Relaxed surfaces of Cr2Mo3O12 (R-3)

Miller indices refer to the conventional cell with roughly a = 9.1 Å, c = 23.7 Å. A slab's termination, or an adsorbate's site, needn't be the most stable one. Unless it was free, the lattice is the bulk crystal's, which may come from another functional.

A (01-12) slab with H2O added as an adsorbate (8 Cr, 2 H, 12 Mo and 49 O atoms), relaxed in r2SCAN+U with the first 20 atoms held:
71
Lattice="9.1266 0 0 0 9.4724 0 0 0 27.8529" pbc="T T F"
O 3.65 1.99 6.02
O 0.432 6.239 6.201
O 3.058 6.442 7.308
Mo 3.234 1.324 7.512
O 3.675 9.056 7.534
Mo 1.358 5.921 7.576
O 1.457 1.471 7.777
O 1.293 4.156 7.957
Cr 4.485 7.423 8.068
O 7.902 1.236 8.207
Cr 0.082 2.689 8.215
O 7.703 3.947 8.225
O 5.45 5.737 8.267
O 6.177 8.394 8.309
O 4.157 2.182 8.787
O 0.687 6.828 8.957
Mo 7.103 0.075 9.274
Mo 6.581 4.83 9.269
O 4.015 7.507 9.896
O 0.291 2.697 10.082
O 7.507 5.977 10.232
O 8.292 8.687 10.241
O 6.017 0.921 10.384
O 5.754 3.724 10.373
Cr 4.553 2.202 10.686
Cr 9.109 6.994 10.735
O 3.344 0.653 10.946
O 3.011 3.392 10.988
O 0.872 5.301 11.229
Mo 1.284 3.593 11.271
Mo 3.266 8.39 11.253
O 1.575 7.943 11.379
O 8.294 7.192 12.508
O 4.961 2.177 12.643
O 4.132 7.982 12.725
O 0.837 2.947 12.832
O 7.534 2.191 13.942
Mo 5.838 1.76 14.115
O 8.241 4.833 14.107
Mo 7.833 6.542 14.061
O 6.106 6.749 14.333
O 5.753 0.019 14.417
Cr 9.121 3.129 14.583
Cr 4.563 7.933 14.658
O 3.353 6.402 14.911
O 3.085 9.191 14.974
O 0.806 1.427 15.067
O 1.592 4.146 15.123
O 8.813 7.43 15.272
O 5.144 2.619 15.504
Mo 2.544 5.309 16.039
Mo 1.988 0.582 16.053
O 8.403 3.269 16.365
O 4.948 7.893 16.555
O 2.896 1.757 17.005
O 3.694 4.427 17.038
O 1.447 6.204 17.106
Cr 9.042 7.43 17.132
O 1.182 8.913 17.144
Cr 4.587 2.703 17.382
O 7.863 5.931 17.41
O 7.642 8.603 17.61
O 5.439 1.028 17.762
Mo 7.791 4.167 17.77
Mo 5.858 8.768 17.828
O 6.097 3.678 18.091
O 8.775 3.822 19.112
O 3.87 2.838 19.317
O 5.407 8.125 19.328
H 2.93 3.055 19.357
H 4.352 3.551 19.757

A (01-12) slab with H2O added as an adsorbate (8 Cr, 2 H, 12 Mo and 49 O atoms), relaxed in r2SCAN+U with the first 20 atoms held:
71
Lattice="9.1266 0 0 0 9.4724 0 0 0 27.8529" pbc="T T F"
O 3.65 1.99 6.02
O 0.432 6.239 6.201
O 3.058 6.442 7.308
Mo 3.234 1.324 7.512
O 3.675 9.056 7.534
Mo 1.358 5.921 7.576
O 1.457 1.471 7.777
O 1.293 4.156 7.957
Cr 4.485 7.423 8.068
O 7.902 1.236 8.207
Cr 0.082 2.689 8.215
O 7.703 3.947 8.225
O 5.45 5.737 8.267
O 6.177 8.394 8.309
O 4.157 2.182 8.787
O 0.687 6.828 8.957
Mo 7.103 0.075 9.274
Mo 6.581 4.83 9.269
O 4.015 7.507 9.896
O 0.291 2.697 10.082
O 7.511 5.977 10.225
O 8.292 8.687 10.242
O 6.02 0.927 10.381
O 5.745 3.727 10.368
Cr 4.554 2.203 10.677
Cr 9.109 6.992 10.739
O 3.371 0.637 10.982
O 2.999 3.371 11.01
O 0.876 5.298 11.226
Mo 1.272 3.588 11.285
Mo 3.28 8.373 11.274
O 1.585 7.935 11.39
O 8.267 7.164 12.492
O 5.016 2.229 12.609
O 4.149 7.945 12.745
O 0.8 2.959 12.847
O 7.544 2.249 14.028
Mo 5.843 1.833 14.105
Mo 7.896 6.609 14.106
O 8.257 4.879 14.161
O 5.721 0.109 14.435
O 6.182 6.902 14.433
Cr 0.026 3.196 14.63
Cr 4.569 7.993 14.691
O 3.067 9.243 14.904
O 3.402 6.454 15.047
O 0.833 1.505 15.146
O 1.653 4.197 15.071
O 9.041 7.516 15.134
O 5.087 2.74 15.449
Mo 2.033 0.613 16.063
Mo 2.51 5.346 16.092
O 8.521 3.385 16.465
O 4.872 8.105 16.617
O 7.654 6.121 16.922
O 3.002 1.739 17.028
O 7.659 8.907 17.025
O 3.594 4.427 17.143
O 1.328 6.182 17.107
Cr 9.026 7.539 17.072
O 1.266 8.929 17.151
Cr 4.627 2.788 17.274
Mo 7.705 4.462 17.622
Mo 6.014 8.963 17.694
O 5.514 1.207 17.875
O 6.055 3.855 17.948
O 8.571 4.578 19.09
O 8.856 7.398 19.111
O 6.104 8.188 19.218
H 8.948 6.459 19.372
H 7.955 7.662 19.393

A (01-12) slab with NH3 added as an adsorbate (8 Cr, 3 H, 12 Mo, 1 N and 48 O atoms), relaxed in r2SCAN+U with the first 20 atoms held:
72
Lattice="9.1266 0 0 0 9.4724 0 0 0 27.8529" pbc="T T F"
O 3.65 1.99 6.02
O 0.432 6.239 6.201
O 3.058 6.442 7.308
Mo 3.234 1.324 7.512
O 3.675 9.056 7.534
Mo 1.358 5.921 7.576
O 1.457 1.471 7.777
O 1.293 4.156 7.957
Cr 4.485 7.423 8.068
O 7.902 1.236 8.207
Cr 0.082 2.689 8.215
O 7.703 3.947 8.225
O 5.45 5.737 8.267
O 6.177 8.394 8.309
O 4.157 2.182 8.787
O 0.687 6.828 8.957
Mo 7.103 0.075 9.274
Mo 6.581 4.83 9.269
O 4.015 7.507 9.896
O 0.291 2.697 10.082
O 7.508 5.977 10.231
O 8.293 8.687 10.239
O 6.019 0.921 10.385
O 5.755 3.725 10.373
Cr 4.555 2.202 10.688
Cr 9.109 6.994 10.735
O 3.35 0.65 10.955
O 3.011 3.392 10.986
O 0.873 5.302 11.229
Mo 1.285 3.594 11.269
Mo 3.268 8.387 11.256
O 1.577 7.942 11.382
O 8.289 7.193 12.505
O 4.968 2.186 12.642
O 4.138 7.971 12.725
O 0.838 2.948 12.829
O 7.54 2.207 13.953
Mo 5.845 1.763 14.114
O 8.264 4.847 14.121
Mo 7.841 6.551 14.065
O 6.113 6.748 14.345
O 5.766 0.017 14.408
Cr 0.009 3.135 14.586
Cr 4.573 7.938 14.655
O 3.367 6.406 14.929
O 3.091 9.193 14.957
O 0.81 1.425 15.063
O 1.622 4.142 15.11
O 8.819 7.46 15.263
O 5.15 2.603 15.505
Mo 1.996 0.58 16.043
Mo 2.549 5.308 16.045
O 8.45 3.282 16.377
O 4.952 7.922 16.559
O 2.906 1.746 16.998
O 3.688 4.433 17.062
O 1.43 6.197 17.095
Cr 9.042 7.443 17.122
O 1.2 8.911 17.143
Cr 4.578 2.714 17.413
O 7.851 5.958 17.392
O 7.651 8.631 17.61
O 5.427 1.035 17.83
Mo 7.807 4.191 17.762
Mo 5.867 8.775 17.838
O 6.12 3.682 18.062
O 8.769 3.865 19.125
O 5.427 8.117 19.339
N 3.863 2.862 19.36
H 2.853 2.958 19.387
H 4.285 3.684 19.78
H 4.13 2.05 19.905

A (01-12) slab with NH3 added as an adsorbate (8 Cr, 3 H, 12 Mo, 1 N and 48 O atoms), relaxed in r2SCAN+U with the first 20 atoms held:
72
Lattice="9.1266 0 0 0 9.4724 0 0 0 27.8529" pbc="T T F"
O 3.65 1.99 6.02
O 0.432 6.239 6.201
O 3.058 6.442 7.308
Mo 3.234 1.324 7.512
O 3.675 9.056 7.534
Mo 1.358 5.921 7.576
O 1.457 1.471 7.777
O 1.293 4.156 7.957
Cr 4.485 7.423 8.068
O 7.902 1.236 8.207
Cr 0.082 2.689 8.215
O 7.703 3.947 8.225
O 5.45 5.737 8.267
O 6.177 8.394 8.309
O 4.157 2.182 8.787
O 0.687 6.828 8.957
Mo 7.103 0.075 9.274
Mo 6.581 4.83 9.269
O 4.015 7.507 9.896
O 0.291 2.697 10.082
O 7.51 5.977 10.226
O 8.293 8.688 10.241
O 6.019 0.925 10.381
O 5.747 3.727 10.37
Cr 4.552 2.202 10.677
Cr 9.109 6.993 10.74
O 3.364 0.64 10.972
O 3.001 3.375 11.006
O 0.874 5.298 11.227
Mo 1.273 3.589 11.283
Mo 3.279 8.376 11.271
O 1.586 7.934 11.391
O 8.272 7.175 12.494
O 5.001 2.211 12.613
O 4.153 7.955 12.741
O 0.808 2.96 12.848
O 7.541 2.229 13.997
Mo 5.841 1.819 14.103
Mo 7.886 6.6 14.099
O 8.248 4.87 14.158
O 6.172 6.881 14.439
O 5.71 0.098 14.453
Cr 0.01 3.183 14.623
Cr 4.56 7.975 14.688
O 3.047 9.217 14.915
O 3.396 6.426 15.005
O 0.812 1.482 15.132
O 1.631 4.179 15.099
O 8.988 7.485 15.175
O 5.105 2.739 15.45
Mo 2.015 0.605 16.06
Mo 2.52 5.334 16.083
O 8.47 3.35 16.441
O 4.847 8.056 16.614
O 2.981 1.752 17.001
O 3.621 4.43 17.129
O 7.69 6.079 17.086
O 1.373 6.195 17.113
Cr 9.031 7.515 17.137
O 7.633 8.848 17.137
O 1.25 8.941 17.179
Cr 4.626 2.775 17.27
Mo 7.714 4.382 17.678
Mo 5.956 8.918 17.726
O 5.469 1.17 17.862
O 6.051 3.799 18.006
O 8.626 4.359 19.119
N 9.002 7.402 19.215
O 5.926 8.182 19.264
H 0.025 6.431 19.494
H 8.088 7.686 19.567
H 0.588 7.978 19.649

A (01-12) slab (8 Cr, 12 Mo and 48 O atoms), relaxed in r2SCAN+U with the first 20 atoms held:
68
Lattice="9.1266 0 0 0 9.4724 0 0 0 27.8529" pbc="T T F"
O 3.65 1.99 6.02
O 0.432 6.239 6.201
O 3.058 6.442 7.308
Mo 3.234 1.324 7.512
O 3.675 9.056 7.534
Mo 1.358 5.921 7.576
O 1.457 1.471 7.777
O 1.293 4.156 7.957
Cr 4.485 7.423 8.068
O 7.902 1.236 8.207
Cr 0.082 2.689 8.215
O 7.703 3.947 8.225
O 5.45 5.737 8.267
O 6.177 8.394 8.309
O 4.157 2.182 8.787
O 0.687 6.828 8.957
Mo 7.103 0.075 9.274
Mo 6.581 4.83 9.269
O 4.015 7.507 9.896
O 0.291 2.697 10.082
O 7.507 5.976 10.233
O 8.29 8.686 10.243
O 6.017 0.923 10.381
O 5.75 3.725 10.369
Cr 4.552 2.201 10.678
Cr 9.108 6.993 10.738
O 3.355 0.646 10.959
O 3.006 3.384 10.996
O 0.873 5.301 11.229
Mo 1.279 3.592 11.278
Mo 3.269 8.383 11.26
O 1.576 7.942 11.379
O 8.29 7.194 12.511
O 4.994 2.188 12.616
O 4.128 7.964 12.736
O 0.831 2.959 12.844
O 7.546 2.202 13.967
Mo 5.85 1.775 14.094
O 8.242 4.85 14.125
Mo 7.847 6.563 14.078
O 5.751 0.043 14.408
O 6.124 6.785 14.372
Cr 0.007 3.157 14.615
Cr 4.562 7.951 14.677
O 3.38 6.414 14.977
O 3.084 9.214 14.963
O 0.829 1.467 15.112
O 1.602 4.179 15.131
O 8.855 7.455 15.261
O 5.113 2.667 15.455
Mo 2.015 0.602 16.077
Mo 2.54 5.323 16.086
O 8.417 3.309 16.393
O 4.938 7.978 16.572
O 2.956 1.752 17.031
O 3.664 4.414 17.093
O 1.429 6.218 17.13
Cr 9.043 7.467 17.129
O 1.212 8.926 17.155
Cr 4.638 2.733 17.283
O 7.834 5.995 17.368
O 7.653 8.674 17.546
O 5.454 1.105 17.82
Mo 7.759 4.234 17.767
Mo 5.881 8.833 17.834
O 6.057 3.724 18.046
O 8.686 3.923 19.143
O 5.482 8.17 19.332
